Relaxed surfaces of Sr3Hf2O7 (Cmc21)

Miller indices refer to the conventional cell with roughly a = 20.9 Å, b = 5.8 Å, c = 5.8 Å. A slab's termination, or an adsorbate's site, needn't be the most stable one. Unless it was free, the lattice is the bulk crystal's, which may come from another functional.

A (100) slab (4 Hf, 14 O and 6 Sr atoms), relaxed in r2SCAN:
24
Lattice="5.7786 0 0 0 5.7948 0 0 0 23.6189" pbc="T T F"
O 0.159 1.797 7.726
O 3.048 3.997 7.726
Sr 2.693 1.575 7.876
Sr 5.582 4.219 7.876
O 4.064 0.274 9.512
O 1.175 5.521 9.512
Hf 5.768 1.434 9.727
Hf 2.878 4.361 9.727
O 1.712 2.64 9.988
O 4.601 3.155 9.988
O 5.706 1.101 11.809
Sr 3.048 1.455 11.809
Sr 0.159 4.339 11.809
O 2.816 4.694 11.809
O 1.712 2.64 13.63
O 4.601 3.155 13.63
Hf 5.768 1.434 13.891
Hf 2.878 4.361 13.891
O 4.064 0.274 14.106
O 1.175 5.521 14.106
Sr 2.693 1.575 15.743
Sr 5.582 4.219 15.743
O 0.159 1.797 15.893
O 3.048 3.997 15.893
